Relaxed structures from a DFT study of an adlayer of SiH3 on Si-terminated TaSi2(10-12)

They can include metastable forms and reference structures, such as a clean host or a free molecule. Learned potentials proposed many of the starting structures, and made any amorphous part.

A slab (H39Si73Ta27), relaxed in rev-vdW-DF2 with the first 45 atoms held:
139
Lattice="14.3049 0 0 -4.6427 10.6756 0 0 0 25" pbc="T T F"
Si 10.787 1.638 6
Si 6.519 2.264 6.038
Si -0.298 5.197 6
Si 9.74 5.822 6.038
Si 2.923 8.755 6
Si -1.344 9.381 6.038
Si 13.721 0.529 6.488
Si 2.636 4.087 6.488
Si 5.857 7.646 6.488
Ta 8.317 0.564 6.88
Si 4.068 1.101 6.86
Ta 11.538 4.123 6.88
Si 7.289 4.66 6.86
Ta 0.454 7.681 6.88
Si 10.509 8.218 6.86
Ta 0.257 3.004 7.31
Ta 3.478 6.563 7.31
Ta 6.698 10.121 7.31
Ta 1.67 0.107 7.74
Ta 4.891 3.665 7.74
Ta 8.112 7.224 7.74
Si 9.069 3.049 7.759
Si -2.015 6.607 7.759
Si 1.205 10.166 7.759
Si 12.182 1.921 8.132
Si 1.098 5.48 8.132
Si 4.319 9.038 8.132
Si 6.761 2.045 8.581
Si 2.493 2.671 8.62
Si 9.981 5.604 8.581
Si 5.714 6.229 8.62
Si -1.103 9.162 8.581
Si 8.935 9.788 8.62
Si 9.695 0.936 9.069
Si -1.389 4.494 9.069
Si 1.831 8.053 9.069
Si 0.042 1.508 9.442
Si 3.263 5.067 9.442
Si 6.483 8.625 9.442
Ta 4.291 0.971 9.461
Ta 7.512 4.53 9.461
Ta 10.733 8.088 9.461
Ta 10.536 3.411 9.891
Ta -0.548 6.97 9.891
Ta 2.672 10.528 9.891
Si 5.068 3.439 10.331
Ta 0.88 4.081 10.327
Si 8.239 7.009 10.3
Ta 4.081 7.632 10.274
Si -2.827 10.598 10.338
Ta 11.944 0.53 10.369
Si 8.188 2.307 10.713
Si 11.411 5.873 10.659
Si 0.332 9.431 10.707
Si 1.707 6.643 11.147
Si 2.779 2.478 11.151
Si 12.776 3.079 11.17
Si 4.907 10.194 11.196
Si 5.908 6.001 11.279
Si 9.119 9.558 11.271
Si 5.691 1.283 11.621
Si 8.904 4.846 11.602
Si -2.159 8.495 11.704
Ta 3.504 4.972 11.977
Ta 6.695 8.522 12.016
Ta 0.251 1.399 12.12
Si 10.336 1.95 12.22
Si -0.68 5.465 12.196
Si 2.494 9.043 12.286
Ta 9.735 7.284 12.378
Ta 3.281 0.267 12.471
Ta 6.584 3.726 12.454
Ta 11.16 4.527 12.823
Ta 0.118 7.985 12.819
Ta 7.908 0.885 12.865
Si 4.265 7.412 12.867
Si 12.166 0.314 13.029
Si 1.192 3.962 12.968
Si 7.412 6.234 13.259
Si -3.776 9.741 13.289
Si 4.173 2.811 13.426
Si -2.24 6.86 13.485
Si 2.01 6.357 13.723
Si -1.049 3.277 13.769
Si 4.828 9.551 13.842
Si 8.881 3.322 13.858
Si 0.845 10.392 13.913
H 0.243 1.347 13.971
Si 1.956 1.796 14.033
H 9.595 7.507 14.211
H 2.804 0.199 14.269
H 6.457 3.983 14.274
Si 6.3 2.066 14.443
Si 9.569 5.733 14.461
H 11.255 4.846 14.642
H 7.953 0.965 14.686
H 0.201 7.948 14.777
Si 11.487 1.221 15.122
H 11.219 2.686 15.131
H 5.052 6.636 15.087
Si -1.291 7.788 15.325
H 10.129 0.704 15.429
Si 6.524 6.569 15.368
H 1.718 1.833 15.504
H 8.411 9.437 15.584
Si 9.895 9.54 15.565
Si 3.752 3.466 15.72
H 2.46 4.212 15.799
H -1.659 9.148 15.782
H 6.399 2.314 15.912
H 9.691 6.011 15.926
H 7.057 7.866 15.867
H 2.603 8.26 15.923
Si 2.401 6.776 16.022
Si -0.633 3.535 16.117
H 4.887 4.369 16.054
H 0.222 4.755 16.192
H 10.421 8.291 16.198
H 12.409 0.91 16.254
Si 8.908 3.214 16.307
Si 5.026 9.365 16.293
Si 0.759 10.322 16.34
H 0.654 0.019 16.421
H 6.756 5.544 16.42
H -1.06 6.849 16.455
H 3.696 2.383 16.741
H 3.559 6.187 16.744
H 4.2 0.421 16.768
H 8.833 1.819 16.826
H 10.179 3.828 16.796
H 12.385 3.842 16.811
H 6.38 9.728 16.807
H 4.038 10.355 16.812
H 0.063 2.438 16.855
H 7.793 3.982 16.93
H 1.188 6.543 16.854
H 4.724 8.058 16.946
H 0.589 8.961 16.93
H 6.604 0.255 16.978

A slab (H39Si73Ta27), relaxed in rev-vdW-DF2 with the first 45 atoms held:
139
Lattice="14.3049 0 0 -4.6427 10.6756 0 0 0 25" pbc="T T F"
Si 10.787 1.638 6
Si 6.519 2.264 6.038
Si -0.298 5.197 6
Si 9.74 5.822 6.038
Si 2.923 8.755 6
Si -1.344 9.381 6.038
Si 13.721 0.529 6.488
Si 2.636 4.087 6.488
Si 5.857 7.646 6.488
Ta 8.317 0.564 6.88
Si 4.068 1.101 6.86
Ta 11.538 4.123 6.88
Si 7.289 4.66 6.86
Ta 0.454 7.681 6.88
Si 10.509 8.218 6.86
Ta 0.257 3.004 7.31
Ta 3.478 6.563 7.31
Ta 6.698 10.121 7.31
Ta 1.67 0.107 7.74
Ta 4.891 3.665 7.74
Ta 8.112 7.224 7.74
Si 9.069 3.049 7.759
Si -2.015 6.607 7.759
Si 1.205 10.166 7.759
Si 12.182 1.921 8.132
Si 1.098 5.48 8.132
Si 4.319 9.038 8.132
Si 6.761 2.045 8.581
Si 2.493 2.671 8.62
Si 9.981 5.604 8.581
Si 5.714 6.229 8.62
Si -1.103 9.162 8.581
Si 8.935 9.788 8.62
Si 9.695 0.936 9.069
Si -1.389 4.494 9.069
Si 1.831 8.053 9.069
Si 0.042 1.508 9.442
Si 3.263 5.067 9.442
Si 6.483 8.625 9.442
Ta 4.291 0.971 9.461
Ta 7.512 4.53 9.461
Ta 10.733 8.088 9.461
Ta 10.536 3.411 9.891
Ta -0.548 6.97 9.891
Ta 2.672 10.528 9.891
Ta 11.947 0.517 10.293
Si 5.064 3.44 10.329
Ta 0.874 4.072 10.345
Si 8.249 7.014 10.319
Ta 4.081 7.627 10.288
Si -2.826 10.587 10.338
Si 8.189 2.312 10.675
Si 11.404 5.878 10.665
Si 0.33 9.427 10.714
Si 2.782 2.495 11.159
Si 12.794 3.091 11.179
Si 1.702 6.643 11.171
Si 4.92 10.185 11.18
Si 5.926 6.007 11.282
Si 9.134 9.57 11.299
Si 5.674 1.301 11.607
Si 8.887 4.87 11.62
Si -2.145 8.493 11.723
Ta 3.518 4.975 11.977
Ta 0.265 1.385 12.079
Ta 6.701 8.517 12.084
Si 10.298 1.948 12.198
Si -0.687 5.406 12.191
Si 2.496 9.051 12.27
Ta 3.307 0.281 12.449
Ta 6.591 3.727 12.436
Ta 9.771 7.286 12.403
Ta 7.894 0.92 12.809
Ta 11.134 4.461 12.797
Ta 0.127 7.988 12.842
Si 12.082 0.408 12.858
Si 4.271 7.37 12.899
Si 1.186 4.001 13.016
Si 7.337 6.227 13.379
Si -3.66 9.733 13.362
Si 4.149 2.895 13.534
Si -2.18 6.764 13.482
Si 4.734 9.57 13.716
Si 12.71 2.558 13.782
Si 8.886 3.292 13.845
Si 1.964 6.298 13.76
H 0.254 1.282 13.91
Si 0.87 10.406 13.881
Si 1.936 1.81 13.981
H 2.934 0.265 14.245
H 6.515 3.948 14.245
H 9.82 7.52 14.229
Si 6.308 2.07 14.429
H 8.865 9.825 14.41
Si 9.654 5.738 14.455
Si 7.575 9.015 14.493
H 7.95 1.035 14.628
H 11.245 4.681 14.616
H 0.163 8.051 14.844
H 1.62 1.729 15.43
Si -1.038 7.167 15.394
H 8.027 7.909 15.421
H 6.934 9.921 15.511
Si 6.568 6.294 15.659
H 5.557 7.391 15.683
H 5.878 4.992 15.839
Si -3.737 9.774 15.778
H 6.495 2.356 15.876
H -0.399 5.909 15.861
H 9.809 5.984 15.921
Si 3.73 2.978 15.976
Si 2.68 6.425 16.023
Si 4.783 10.021 16.043
H 10.103 0.67 16.131
Si 13.047 2.665 16.145
H 3.12 7.841 16.175
H 14.23 0.113 16.268
Si 8.902 3.219 16.278
H 2.447 3.677 16.291
H 3.878 5.596 16.289
H 10.121 8.43 16.255
Si 0.825 10.162 16.291
H -2.44 10.092 16.444
H 3.34 10.239 16.37
H 3.628 1.574 16.465
H -1.552 7.985 16.518
H 0.17 2.566 16.573
H 12.554 4.009 16.568
H -0.632 10.117 16.584
H 10.319 3.482 16.669
H 4.838 3.628 16.729
H 12.258 1.609 16.847
H 1.385 8.864 16.76
H 8.45 1.967 16.938
H 8.078 4.32 16.852
H 7.456 6.45 16.851
H 6.048 0.579 17.125
H 1.645 6.128 17.061
H 5.353 9.106 17.078

A slab (H39Si73Ta27), relaxed in rev-vdW-DF2 with the first 45 atoms held:
139
Lattice="14.3049 0 0 -4.6427 10.6756 0 0 0 25" pbc="T T F"
Si 10.787 1.638 6
Si 6.519 2.264 6.038
Si -0.298 5.197 6
Si 9.74 5.822 6.038
Si 2.923 8.755 6
Si -1.344 9.381 6.038
Si 13.721 0.529 6.488
Si 2.636 4.087 6.488
Si 5.857 7.646 6.488
Ta 8.317 0.564 6.88
Si 4.068 1.101 6.86
Ta 11.538 4.123 6.88
Si 7.289 4.66 6.86
Ta 0.454 7.681 6.88
Si 10.509 8.218 6.86
Ta 0.257 3.004 7.31
Ta 3.478 6.563 7.31
Ta 6.698 10.121 7.31
Ta 1.67 0.107 7.74
Ta 4.891 3.665 7.74
Ta 8.112 7.224 7.74
Si 9.069 3.049 7.759
Si -2.015 6.607 7.759
Si 1.205 10.166 7.759
Si 12.182 1.921 8.132
Si 1.098 5.48 8.132
Si 4.319 9.038 8.132
Si 6.761 2.045 8.581
Si 2.493 2.671 8.62
Si 9.981 5.604 8.581
Si 5.714 6.229 8.62
Si -1.103 9.162 8.581
Si 8.935 9.788 8.62
Si 9.695 0.936 9.069
Si -1.389 4.494 9.069
Si 1.831 8.053 9.069
Si 0.042 1.508 9.442
Si 3.263 5.067 9.442
Si 6.483 8.625 9.442
Ta 4.291 0.971 9.461
Ta 7.512 4.53 9.461
Ta 10.733 8.088 9.461
Ta 10.536 3.411 9.891
Ta -0.548 6.97 9.891
Ta 2.672 10.528 9.891
Ta 11.949 0.508 10.34
Si 5.024 3.451 10.317
Ta 0.863 4.067 10.333
Si 8.254 7.002 10.321
Ta 4.075 7.628 10.333
Si -2.836 10.576 10.309
Si 8.183 2.302 10.67
Si 11.4 5.872 10.694
Si 0.311 9.412 10.706
Si 2.759 2.473 11.13
Si 5.957 6.036 11.138
Si 9.18 9.57 11.108
Si 12.785 3.088 11.174
Si 1.685 6.667 11.219
Si 4.913 10.194 11.164
Si -2.175 8.451 11.644
Si 5.688 1.336 11.694
Si 8.905 4.875 11.707
Ta 0.246 1.357 12.102
Ta 3.45 4.926 12.082
Ta 6.716 8.51 12.11
Si 10.309 1.929 12.175
Si -0.735 5.428 12.169
Si 2.474 9.017 12.234
Ta 3.25 0.263 12.428
Ta 6.465 3.816 12.429
Ta 9.705 7.363 12.428
Ta 7.944 0.882 12.787
Ta 11.154 4.425 12.816
Ta 0.005 8.017 12.932
Si 12.085 0.389 12.985
Si 1.037 3.886 12.951
Si 4.359 7.562 12.964
Si -3.609 9.729 13.296
Si 4.231 2.667 13.424
Si 7.456 6.2 13.417
Si -2.275 6.817 13.509
Si 8.697 3.254 13.603
Si 0.88 10.405 13.579
Si 12.848 2.677 13.789
Si 5.18 10.044 13.797
H 0.337 1.197 13.947
H 3.436 4.873 13.928
Si 5.154 5.438 13.918
Si 1.849 6.254 13.906
Si 8.442 9.039 13.929
Si 1.954 1.858 13.963
H 6.839 8.342 13.969
H 2.958 0.302 14.239
H 6.274 3.728 14.237
H 9.295 7.415 14.223
H 0.631 7.673 14.65
H 8.103 1.232 14.673
H 11.327 4.666 14.732
H -0.93 5.189 15.195
Si 6.836 0.436 15.307
Si 9.971 4.02 15.334
H 1.772 1.836 15.441
H 4.92 5.371 15.392
Si -0.719 8.509 15.38
H 8.364 9.145 15.425
Si 0.51 5.159 15.588
Si -3.502 9.472 15.665
H 4.234 7.67 15.753
Si 4.159 2.772 15.877
Si 7.298 6.375 15.854
Si 2.93 6.996 15.948
H 0.961 3.809 16.006
H -1.986 9.597 15.974
H 2.798 9.954 16.011
H 10.47 2.87 16.129
Si 13.046 2.32 16.173
H 9.615 5.147 16.232
H 6.182 7.291 16.241
H 10.461 8.119 16.19
H 0.069 9.499 16.203
Si 5.485 10.102 16.201
H 6.485 1.496 16.284
H 3.917 1.398 16.419
H 3.069 3.666 16.361
H -1.166 7.472 16.364
H 9.768 0.842 16.53
H 5.43 3.296 16.458
H 7.05 5.027 16.453
H 8.532 6.948 16.471
H 12.095 1.272 16.631
H 0.09 1.854 16.601
H 1.977 7.97 16.562
H 6.889 9.849 16.633
H -4.014 10.528 16.59
H 0.612 6 16.831
H 12.742 3.571 16.936
H 3.145 5.883 16.926
H 4.638 9.247 17.081

A slab (H42Si74Ta27), relaxed in rev-vdW-DF2 with the first 45 atoms held:
143
Lattice="14.3049 0 0 -4.6427 10.6756 0 0 0 25" pbc="T T F"
Si 10.787 1.638 6
Si 6.519 2.264 6.038
Si -0.298 5.197 6
Si 9.74 5.822 6.038
Si 2.923 8.755 6
Si -1.344 9.381 6.038
Si 13.721 0.529 6.488
Si 2.636 4.087 6.488
Si 5.857 7.646 6.488
Ta 8.317 0.564 6.88
Si 4.068 1.101 6.86
Ta 11.538 4.123 6.88
Si 7.289 4.66 6.86
Ta 0.454 7.681 6.88
Si 10.509 8.218 6.86
Ta 0.257 3.004 7.31
Ta 3.478 6.563 7.31
Ta 6.698 10.121 7.31
Ta 1.67 0.107 7.74
Ta 4.891 3.665 7.74
Ta 8.112 7.224 7.74
Si 9.069 3.049 7.759
Si -2.015 6.607 7.759
Si 1.205 10.166 7.759
Si 12.182 1.921 8.132
Si 1.098 5.48 8.132
Si 4.319 9.038 8.132
Si 6.761 2.045 8.581
Si 2.493 2.671 8.62
Si 9.981 5.604 8.581
Si 5.714 6.229 8.62
Si -1.103 9.162 8.581
Si 8.935 9.788 8.62
Si 9.695 0.936 9.069
Si -1.389 4.494 9.069
Si 1.831 8.053 9.069
Si 0.042 1.508 9.442
Si 3.263 5.067 9.442
Si 6.483 8.625 9.442
Ta 4.291 0.971 9.461
Ta 7.512 4.53 9.461
Ta 10.733 8.088 9.461
Ta 10.536 3.411 9.891
Ta -0.548 6.97 9.891
Ta 2.672 10.528 9.891
Ta 11.935 0.515 10.301
Si 5.047 3.433 10.313
Ta 0.875 4.078 10.337
Si 8.263 7.03 10.337
Ta 4.085 7.635 10.285
Si -2.824 10.595 10.347
Si 8.155 2.327 10.658
Si 11.391 5.84 10.73
Si 0.331 9.426 10.708
Si 2.789 2.472 11.138
Si 12.777 3.071 11.189
Si 1.711 6.644 11.151
Si 4.906 10.186 11.175
Si 5.924 6.005 11.25
Si 9.17 9.561 11.284
Si 5.668 1.293 11.598
Si -2.154 8.502 11.713
Si 8.897 4.85 11.781
Si 10.274 1.877 12.02
Ta 3.517 4.97 11.965
Ta 0.268 1.41 12.084
Si -0.663 5.441 12.104
Ta 6.685 8.554 12.075
Si 2.482 9.065 12.246
Ta 6.565 3.713 12.393
Ta 3.322 0.262 12.452
Ta 9.754 7.282 12.46
Si 12.176 0.36 12.849
Ta 7.889 0.912 12.788
Ta 0.137 7.976 12.837
Si 4.253 7.436 12.872
Si 1.286 3.995 12.97
Ta 11.227 4.35 12.98
Si 7.279 6.278 13.24
Si -2.169 6.793 13.423
Si -3.692 9.803 13.423
Si 4.151 2.875 13.511
Si 8.867 3.172 13.794
Si 2.076 6.381 13.764
Si 4.671 9.596 13.8
H -0.303 1.84 13.871
Si 0.873 10.396 13.902
Si 1.975 1.78 13.985
Si -0.776 3.538 14.062
H 6.692 3.87 14.23
H 2.914 0.213 14.255
H 9.582 7.633 14.263
Si 11.422 1.976 14.402
Si 6.297 2.053 14.404
H 8.725 9.747 14.549
H 7.992 0.993 14.598
Si 7.471 8.889 14.576
H 11.043 4.657 14.816
Si 10.018 6.003 14.765
H 0.236 8.021 14.81
H 4.918 5.213 14.927
H 10.128 1.583 15.032
Si 6.036 6.154 15.226
H 8.74 5.426 15.289
Si -1.146 7.426 15.339
H 1.543 1.726 15.411
H 5.397 7.482 15.455
H 7.853 7.744 15.498
H 12.368 1.775 15.571
H 6.775 9.777 15.576
H 6.532 2.341 15.846
Si -3.928 9.964 15.837
Si 3.787 3.143 15.931
H 10.686 6.553 15.989
H 2.892 8.104 16.018
H 2.562 3.985 16.087
H -0.696 6.239 16.106
Si 2.574 6.652 16.08
H 13.997 0.3 16.227
Si 8.814 3.259 16.226
H -1.692 8.482 16.217
Si 4.625 9.821 16.205
Si 0.697 10.285 16.326
Si -0.487 3.564 16.445
H 9.954 8.64 16.381
H 6.679 5.743 16.506
H 3.198 10.199 16.457
H -2.666 10.349 16.544
H -0.77 10.437 16.517
H 10.077 0.316 16.643
H 3.512 1.826 16.566
H 10.166 3.775 16.623
H 4.916 3.76 16.687
H 8.662 1.907 16.834
H 3.717 5.984 16.762
H 7.785 4.123 16.87
H 0.519 4.568 16.889
H 1.065 8.963 16.908
H -0.089 2.249 17.025
H 12.479 3.961 16.984
H 1.381 6.504 16.959
H 5.984 0.677 17.145
H 4.997 8.692 17.107

A slab (H42Si74Ta27), relaxed in rev-vdW-DF2 with the first 45 atoms held:
143
Lattice="14.3049 0 0 -4.6427 10.6756 0 0 0 25" pbc="T T F"
Si 10.787 1.638 6
Si 6.519 2.264 6.038
Si -0.298 5.197 6
Si 9.74 5.822 6.038
Si 2.923 8.755 6
Si -1.344 9.381 6.038
Si 13.721 0.529 6.488
Si 2.636 4.087 6.488
Si 5.857 7.646 6.488
Ta 8.317 0.564 6.88
Si 4.068 1.101 6.86
Ta 11.538 4.123 6.88
Si 7.289 4.66 6.86
Ta 0.454 7.681 6.88
Si 10.509 8.218 6.86
Ta 0.257 3.004 7.31
Ta 3.478 6.563 7.31
Ta 6.698 10.121 7.31
Ta 1.67 0.107 7.74
Ta 4.891 3.665 7.74
Ta 8.112 7.224 7.74
Si 9.069 3.049 7.759
Si -2.015 6.607 7.759
Si 1.205 10.166 7.759
Si 12.182 1.921 8.132
Si 1.098 5.48 8.132
Si 4.319 9.038 8.132
Si 6.761 2.045 8.581
Si 2.493 2.671 8.62
Si 9.981 5.604 8.581
Si 5.714 6.229 8.62
Si -1.103 9.162 8.581
Si 8.935 9.788 8.62
Si 9.695 0.936 9.069
Si -1.389 4.494 9.069
Si 1.831 8.053 9.069
Si 0.042 1.508 9.442
Si 3.263 5.067 9.442
Si 6.483 8.625 9.442
Ta 4.291 0.971 9.461
Ta 7.512 4.53 9.461
Ta 10.733 8.088 9.461
Ta 10.536 3.411 9.891
Ta -0.548 6.97 9.891
Ta 2.672 10.528 9.891
Ta 11.946 0.517 10.282
Si 5.023 3.454 10.345
Ta 0.86 4.072 10.3
Si 8.293 7.005 10.349
Si -2.812 10.571 10.294
Ta 4.087 7.633 10.387
Si 8.179 2.308 10.681
Si 11.41 5.867 10.719
Si 0.312 9.425 10.675
Si 12.775 3.051 11.136
Si 5.979 6.032 11.133
Si 4.932 10.173 11.14
Si 1.7 6.622 11.215
Si 9.104 9.541 11.222
Si 2.709 2.511 11.298
Si 8.963 4.808 11.613
Si 5.681 1.321 11.705
Si -2.168 8.416 11.688
Ta 0.257 1.403 12.011
Si 10.332 1.907 12.199
Ta 3.511 4.957 12.172
Si -0.783 5.503 12.168
Ta 6.726 8.523 12.153
Si 2.439 9.049 12.168
Ta 3.274 0.249 12.375
Ta 6.525 3.776 12.413
Ta 9.781 7.296 12.519
Ta 7.968 0.84 12.748
Ta 11.179 4.383 12.83
Ta 0.049 7.986 12.802
Si 12.216 0.473 12.865
Si 0.942 3.918 12.921
Si 4.328 7.492 13.034
Si -3.621 9.804 13.019
Si 7.467 6.122 13.111
Si 4.247 2.629 13.422
Si 0.853 10.326 13.559
Si 13.03 2.793 13.842
Si 8.775 3.118 13.816
Si 5.451 10.427 13.768
Si 1.56 6.064 13.879
Si -2.109 6.743 13.889
H 7.326 8.887 13.93
H 3.566 4.766 14.012
Si 5.284 5.299 14.071
H 2.97 0.428 14.242
Si 1.567 1.351 14.222
H 6.237 3.751 14.239
H 9.201 7.722 14.294
Si 9.726 5.634 14.504
H 1.968 2.754 14.638
H 8.28 5.057 14.609
H 8.144 0.775 14.652
H 10.98 4.447 14.673
Si 6.697 7.593 14.744
Si 9.836 9.035 14.946
Si 3.398 8.153 15.142
Si 6.655 0.701 15.236
H 1.961 8.487 15.274
H 8.608 9.81 15.261
Si -0.429 8.623 15.354
H 4.107 9.413 15.447
H 1.189 0.682 15.52
H 6.439 2.134 15.534
H 5.145 5.255 15.554
H -1.823 9.104 15.628
H 7.86 7.498 15.701
H 5.59 7.852 15.693
Si 4.101 2.49 15.897
H 9.839 6.153 15.894
Si 10.575 0.069 16.092
H 10.93 1.523 16.132
H 4.299 1.038 16.217
Si -0.903 2.325 16.183
Si 8.635 3.225 16.228
Si 1.942 5.544 16.239
H -0.23 7.445 16.249
H 10.471 8.49 16.172
H 0.343 9.629 16.169
H -0.604 5.384 16.342
Si -1.93 6.063 16.262
H 3.77 7.245 16.265
H 13.312 0.868 16.469
H 2.798 2.84 16.531
H 3.361 5.181 16.507
H 2.339 10.642 16.484
H 0.457 2.731 16.629
H 5.137 3.273 16.637
H 7.473 4.11 16.576
H 1.141 4.35 16.585
H 11.449 4.937 16.568
H 7.059 9.935 16.642
H 9.865 3.861 16.794
H 8.455 1.939 16.964
H 12.401 3.043 17.018
H 4.789 10.555 17.03
H 1.577 6.657 17.161
H -2.158 7.03 17.38

A slab (H42Si74Ta27), relaxed in rev-vdW-DF2 with the first 45 atoms held:
143
Lattice="14.3049 0 0 -4.6427 10.6756 0 0 0 25" pbc="T T F"
Si 10.787 1.638 6
Si 6.519 2.264 6.038
Si -0.298 5.197 6
Si 9.74 5.822 6.038
Si 2.923 8.755 6
Si -1.344 9.381 6.038
Si 13.721 0.529 6.488
Si 2.636 4.087 6.488
Si 5.857 7.646 6.488
Ta 8.317 0.564 6.88
Si 4.068 1.101 6.86
Ta 11.538 4.123 6.88
Si 7.289 4.66 6.86
Ta 0.454 7.681 6.88
Si 10.509 8.218 6.86
Ta 0.257 3.004 7.31
Ta 3.478 6.563 7.31
Ta 6.698 10.121 7.31
Ta 1.67 0.107 7.74
Ta 4.891 3.665 7.74
Ta 8.112 7.224 7.74
Si 9.069 3.049 7.759
Si -2.015 6.607 7.759
Si 1.205 10.166 7.759
Si 12.182 1.921 8.132
Si 1.098 5.48 8.132
Si 4.319 9.038 8.132
Si 6.761 2.045 8.581
Si 2.493 2.671 8.62
Si 9.981 5.604 8.581
Si 5.714 6.229 8.62
Si -1.103 9.162 8.581
Si 8.935 9.788 8.62
Si 9.695 0.936 9.069
Si -1.389 4.494 9.069
Si 1.831 8.053 9.069
Si 0.042 1.508 9.442
Si 3.263 5.067 9.442
Si 6.483 8.625 9.442
Ta 4.291 0.971 9.461
Ta 7.512 4.53 9.461
Ta 10.733 8.088 9.461
Ta 10.536 3.411 9.891
Ta -0.548 6.97 9.891
Ta 2.672 10.528 9.891
Ta 11.935 0.514 10.3
Si 5.048 3.433 10.312
Ta 0.875 4.078 10.336
Si 8.263 7.028 10.337
Ta 4.085 7.635 10.285
Si -2.824 10.595 10.346
Si 8.155 2.328 10.658
Si 11.391 5.84 10.73
Si 0.332 9.425 10.709
Si 2.79 2.471 11.137
Si 12.778 3.07 11.188
Si 5.923 6.004 11.25
Si 1.711 6.644 11.151
Si 4.907 10.185 11.175
Si 9.17 9.561 11.284
Si 5.669 1.293 11.598
Si -2.153 8.502 11.713
Si 8.896 4.851 11.781
Si 10.274 1.875 12.019
Ta 3.518 4.969 11.966
Ta 0.269 1.41 12.085
Si -0.663 5.441 12.103
Ta 6.687 8.554 12.075
Si 2.481 9.063 12.245
Ta 6.565 3.712 12.393
Ta 3.323 0.261 12.451
Ta 9.754 7.281 12.459
Si 12.175 0.358 12.848
Ta 7.89 0.911 12.788
Ta 0.138 7.975 12.838
Si 4.254 7.436 12.872
Si 1.286 3.992 12.967
Ta 11.228 4.35 12.981
Si 7.275 6.277 13.241
Si -2.17 6.794 13.424
Si -3.689 9.803 13.421
Si 4.153 2.871 13.508
Si 8.867 3.17 13.791
Si 2.079 6.382 13.764
Si 4.675 9.597 13.799
H -0.301 1.838 13.872
Si 0.874 10.394 13.902
Si 1.977 1.779 13.985
Si -0.775 3.533 14.059
H 6.684 3.864 14.23
H 2.914 0.211 14.253
H 9.579 7.626 14.264
Si 6.299 2.049 14.403
Si 11.422 1.976 14.399
H 8.727 9.744 14.549
H 7.994 0.987 14.597
Si 7.472 8.89 14.574
H 11.045 4.659 14.816
Si 10.014 5.999 14.764
H 0.235 8.021 14.811
H 4.922 5.213 14.934
H 10.127 1.592 15.034
Si 6.036 6.159 15.23
H 8.729 5.424 15.274
Si -1.145 7.423 15.341
H 1.547 1.726 15.412
H 5.39 7.485 15.449
H 7.848 7.747 15.502
H 12.367 1.776 15.569
H 6.776 9.784 15.571
H 6.529 2.333 15.846
Si -3.927 9.961 15.832
Si 3.795 3.142 15.93
H 10.673 6.549 15.993
H 2.895 8.101 16.018
H 2.569 3.981 16.092
H -0.693 6.234 16.106
Si 2.578 6.65 16.082
H 14 0.298 16.225
Si 8.808 3.261 16.223
H -1.694 8.475 16.223
Si 4.63 9.823 16.206
Si 0.704 10.281 16.326
Si -0.489 3.567 16.442
H 9.959 8.637 16.377
H 6.677 5.758 16.513
H 3.202 10.197 16.461
H -2.662 10.347 16.535
H -0.763 10.428 16.522
H 10.078 0.321 16.642
H 3.523 1.821 16.561
H 10.155 3.792 16.621
H 4.924 3.758 16.686
H 8.667 1.911 16.836
H 3.722 5.982 16.762
H 7.773 4.121 16.862
H 0.52 4.567 16.887
H 1.076 8.96 16.908
H -0.098 2.253 17.027
H 12.477 3.971 16.974
H 1.387 6.501 16.963
H 5.989 0.675 17.142
H 5.009 8.696 17.106
